Relaxed structures from a DFT study of these cases:
- the Ru-N pair (Ru on Al's site and interstitial N) in Al (Fm-3m); 108-site supercell
- Ru on Al's site in Al (Fm-3m); 108-site supercell
- interstitial N in Al (Fm-3m); 108-site supercell

They can include metastable forms, forms that only their symmetry keeps from distorting, and reference structures, such as a clean host or a free molecule. Many lattices were held, and may come from another functional. Learned potentials proposed many of the starting structures, and made any amorphous part.

A supercell with Ru in place of Al and interstitial N (107 Al, 1 N and 1 Ru atoms), relaxed in r2SCAN with forces of up to 0.15 eV/Å left:
109
Lattice="0 0 11.9621 11.9621 0 0 0 11.9621 0" pbc="T T T"
Al 0.017 0 0.003
Al 3.947 0.01 0.038
Al 9.916 1.944 0.002
Al 1.986 2.001 0.005
Al 6.029 1.966 0.016
Al 3.989 3.989 0.005
Al 7.98 4.019 0.005
Al 1.991 5.978 0.004
Al 5.975 5.98 0.005
Al 7.982 7.945 0.007
Al 3.986 7.961 0.018
Al 11.956 7.977 0.003
Al 1.973 9.962 0.019
Al 6.041 10.003 0.038
Al 9.92 10.024 0.005
Al 9.916 0.003 1.941
Al 7.976 1.944 1.941
Al 7.98 10.024 1.946
Al 1.987 0 2.001
Al 6.035 0.006 1.953
Al 4.01 1.98 1.981
Al 11.94 1.973 1.975
Al 1.996 3.982 1.998
Al 6 3.969 1.981
Al 9.95 3.961 1.975
Al 3.987 5.977 2.003
Al 7.971 5.983 1.995
Al 11.959 5.983 1.996
Al 1.989 7.973 2.002
Al 5.997 7.995 1.98
Al 9.952 8.002 1.977
Al 4.003 9.979 1.991
Al 11.936 9.985 1.981
Al 3.985 0.005 3.973
Al 7.978 0 4.004
Al 11.958 0.002 3.983
Al 1.99 2.002 3.982
Al 5.998 1.98 3.96
Al 9.95 1.973 3.965
Al 3.996 3.974 3.976
Al 7.972 3.98 3.986
Al 11.951 3.975 3.976
Al 1.998 5.983 3.994
Al 5.978 5.979 3.983
Al 9.971 5.983 3.985
Al 4.003 7.985 3.975
Al 7.978 7.977 3.982
Al 11.953 7.99 3.978
Al 1.991 9.966 3.982
Al 6.003 9.982 3.952
Al 9.956 9.985 3.961
Al 5.986 0.008 5.943
Al 1.979 0.002 5.966
Al 9.976 0 5.974
Al 3.991 2.006 5.972
Al 7.979 2.001 5.973
Al 11.957 2.002 5.977
Al 1.994 3.989 5.981
Al 5.975 3.987 5.977
Al 9.973 3.982 5.983
Al 0.007 5.983 5.986
Al 3.988 5.978 5.979
Al 7.979 5.978 5.978
Al 1.993 7.973 5.98
Al 5.979 7.963 5.967
Al 9.977 7.973 5.977
Al 3.985 9.958 5.95
Al 7.994 9.962 5.96
Al 11.957 9.966 5.978
Al 8.013 0.01 7.935
Al 3.933 0.057 7.92
Al 6.072 9.913 7.919
Al 11.948 0.005 7.973
Al 1.985 2.006 7.979
Al 6.012 2.014 7.987
Al 9.956 1.98 7.998
Al 3.995 3.986 7.982
Al 7.98 3.989 7.976
Al 11.95 3.974 7.983
Al 1.991 5.978 7.975
Al 5.984 5.97 7.971
Al 9.978 5.977 7.974
Al 3.988 7.947 7.976
Al 7.993 7.961 7.973
Al 11.95 7.985 7.99
Al 1.963 9.958 7.972
Al 9.966 9.979 7.99
N 5.017 10.975 9.005
Al 1.955 0.008 9.973
Al 9.928 0.006 10.023
Al 4 2.014 9.999
Al 7.99 1.966 10.016
Al 11.934 1.98 9.985
Al 1.989 3.987 9.963
Al 6.004 3.984 9.992
Al 9.956 3.969 9.988
Al 3.984 5.97 9.971
Al 7.98 5.98 9.963
Al 11.957 5.979 9.965
Al 1.98 7.963 9.966
Al 6.008 7.961 9.996
Al 9.955 7.995 9.984
Al 8.013 10.003 10.028
Al 11.927 9.982 9.99
Al 6.088 0.08 10.075
Al 3.932 9.913 10.059
Ru 7.967 0.004 11.955
Al 11.96 3.98 11.959
Al 9.97 5.983 11.958

A supercell with Ru in place of Al and interstitial N (107 Al, 1 N and 1 Ru atoms), relaxed in r2SCAN with forces of up to 0.15 eV/Å left:
109
Lattice="0 0 11.9621 11.9621 0 0 0 11.9621 0" pbc="T T T"
Al 0.028 0 0.008
Al 6.009 1.929 0.026
Al 1.994 1.996 0.002
Al 9.932 1.958 0.043
Al 0.004 3.992 0.004
Al 3.99 3.986 0.002
Al 7.975 4.016 0.008
Al 5.975 5.976 0.002
Al 9.971 5.982 0.002
Al 7.971 7.939 0.005
Al 3.99 7.978 0
Al 11.96 7.978 0.002
Al 1.989 9.962 0.002
Al 6.026 10.013 0.016
Al 9.903 9.996 0.026
Al 3.952 11.959 0.005
Ru 7.944 11.931 0.074
Al 7.965 1.936 1.948
Al 9.911 11.952 1.948
Al 4.005 1.976 1.981
Al 11.943 1.975 1.979
Al 1.995 3.984 1.995
Al 5.997 3.963 1.978
Al 9.949 3.968 1.979
Al 3.991 5.98 1.997
Al 7.972 5.978 2
Al 11.959 5.982 1.995
Al 1.992 7.979 1.997
Al 5.996 7.992 1.977
Al 9.951 7.992 1.981
Al 4.005 9.984 1.977
Al 7.966 10.007 1.961
Al 11.938 9.984 1.978
Al 1.991 11.959 2
Al 6.02 11.953 1.961
Al 9.954 1.98 3.946
Al 11.959 0 3.978
Al 1.999 2.003 3.978
Al 5.996 1.973 3.963
Al 4.004 3.972 3.977
Al 7.975 3.984 3.978
Al 11.953 3.979 3.969
Al 1.994 5.982 3.99
Al 5.979 5.978 3.986
Al 9.977 5.987 3.978
Al 3.999 7.986 3.977
Al 7.971 7.975 3.984
Al 11.946 7.992 3.977
Al 1.991 9.966 3.986
Al 5.991 9.978 3.97
Al 9.948 9.983 3.963
Al 3.988 11.958 3.984
Al 7.967 11.955 4.007
Al 7.967 2.01 5.942
Al 9.985 11.954 5.942
Al 1.996 0.001 5.978
Al 0.021 2.002 5.952
Al 3.993 1.996 5.977
Al 2.001 3.993 5.976
Al 5.976 3.988 5.977
Al 9.976 4.008 5.952
Al 0.006 5.989 5.976
Al 3.989 5.98 5.984
Al 7.976 5.984 5.978
Al 1.992 7.977 5.984
Al 5.974 7.975 5.98
Al 9.97 7.98 5.977
Al 0 9.963 5.977
Al 3.988 9.961 5.98
Al 7.973 9.952 5.973
Al 5.965 11.96 5.973
Al 10.058 2.083 7.879
Al 7.916 11.903 7.893
Al 2.009 2.005 7.968
Al 5.962 1.986 7.99
Al 0.019 4.007 7.976
Al 3.999 3.98 7.987
Al 7.972 4.014 7.968
Al 2.001 5.988 7.969
Al 5.978 5.982 7.981
Al 9.98 5.996 7.968
Al 3.998 7.986 7.984
Al 7.97 7.969 7.976
Al 11.954 7.986 7.987
Al 9.961 9.949 7.99
Al 1.994 9.965 7.981
Al 5.986 9.973 8
Al 0.026 11.96 7.968
Al 3.982 11.958 7.976
N 8.997 1.022 8.929
Al 0.017 1.992 9.987
Al 3.997 1.98 9.991
Al 2 3.99 9.961
Al 6.003 3.956 9.986
Al 9.966 4.005 9.987
Al 0.002 5.987 9.961
Al 3.995 5.981 9.965
Al 7.971 5.989 9.97
Al 1.994 7.983 9.965
Al 5.996 7.995 9.988
Al 9.954 7.984 9.991
Al 4.007 9.983 9.988
Al 7.961 9.987 10.041
Al 11.931 9.991 9.986
Al 6 11.949 10.041
Al 2.002 11.959 9.97
Al 7.932 1.96 10.117
Al 9.935 11.92 10.117
Al 1.994 5.982 11.958

A supercell with Ru in place of Al and interstitial N (107 Al, 1 N and 1 Ru atoms), relaxed in r2SCAN with forces of up to 0.18 eV/Å left:
109
Lattice="0 0 11.9621 11.9621 0 0 0 11.9621 0" pbc="T T T"
Al 4.001 3.977 -0.001
Al 1.989 5.976 -0.001
Al 3.97 7.958 0.007
Al 11.952 7.988 -0.001
N 6.936 10.923 1.039
Al 9.934 0.014 1.92
Al 7.989 1.959 1.92
Al 1.99 0.004 1.999
Al 3.992 1.999 1.984
Al 11.95 1.98 1.968
Al 1.987 3.981 1.997
Al 6 3.967 1.975
Al 9.955 3.975 1.968
Al 3.981 5.962 1.997
Al 7.979 5.977 1.999
Al 11.956 5.974 1.997
Al 5.954 7.922 2.021
Al 1.975 7.968 1.997
Al 9.973 7.98 1.984
Al 3.934 9.941 2.021
Al 11.942 9.987 1.975
Al 5.903 0.054 2.072
Al 8.028 9.89 2.072
Al 7.978 0.004 4.02
Al 11.952 0.001 3.974
Al 1.991 1.995 3.983
Al 5.991 1.999 3.982
Al 9.96 1.985 3.953
Al 3.994 3.979 3.981
Al 7.976 3.977 3.974
Al 11.95 3.976 3.969
Al 1.99 5.977 3.986
Al 5.978 5.962 3.994
Al 9.97 5.978 3.983
Al 3.971 7.958 4.004
Al 7.968 7.958 4.004
Al 11.954 7.981 3.981
Al 5.954 9.941 4.041
Al 1.975 9.965 3.994
Al 9.973 9.978 3.982
Al 3.97 11.956 4.004
Al 1.989 0.001 5.986
Al 5.976 0.004 5.985
Al 9.978 0.003 5.962
Al 3.991 1.995 5.984
Al 7.978 2.004 5.962
Al 11.96 1.995 5.973
Al 1.996 3.986 5.978
Al 5.977 3.981 5.988
Al 9.97 3.985 5.973
Al 3.989 5.977 5.985
Al 7.976 5.976 5.986
Al 11.961 5.984 5.978
Al 1.99 7.976 5.985
Al 5.978 7.968 6
Al 9.97 7.979 5.984
Al 3.981 9.965 6
Al 7.979 9.963 5.985
Al 11.956 9.965 5.988
Al 7.984 0.01 7.92
Al 0.007 0.007 7.968
Al 4.001 0.001 7.985
Al 2.002 1.995 7.977
Al 6.006 1.98 7.987
Al 9.967 1.993 7.963
Al 4.006 3.976 7.987
Al 7.981 3.994 7.968
Al 11.956 3.981 7.981
Al 1.996 5.984 7.976
Al 5.977 5.974 7.981
Al 9.97 5.989 7.977
Al 3.994 7.981 7.983
Al 7.976 7.988 7.985
Al 11.95 7.993 7.987
Al 1.987 9.965 7.981
Al 6 9.987 7.995
Al 9.955 9.994 7.987
Al 2.013 0.003 9.959
Al 6.055 0.014 10.003
Al 9.971 0.035 9.966
Al 0.012 1.993 9.97
Al 4.021 1.985 9.977
Al 8.01 1.996 9.966
Al 2.002 3.985 9.967
Al 6.006 3.975 9.982
Al 9.967 3.999 9.97
Al 3.991 5.978 9.967
Al 7.978 6 9.959
Al 11.96 5.989 9.967
Al 1.991 7.979 9.967
Al 5.991 7.98 9.964
Al 9.96 8.009 9.977
Al 3.992 9.978 9.964
Al 7.989 10.042 10.003
Al 11.95 9.994 9.982
Ru 8.168 0.193 11.769
Al 6.055 1.959 11.948
Al 9.971 1.996 11.927
Al 5.903 9.89 11.909
Al 9.934 10.042 11.948
Al 0.054 0.01 11.952
Al 3.955 0.004 11.958
Al 2.013 2.004 11.959
Al 0.007 3.994 11.955
Al 7.984 4.042 11.952
Al 5.976 5.977 11.958
Al 9.978 6 11.959
Al 7.978 7.943 11.958
Al 1.99 9.963 11.958
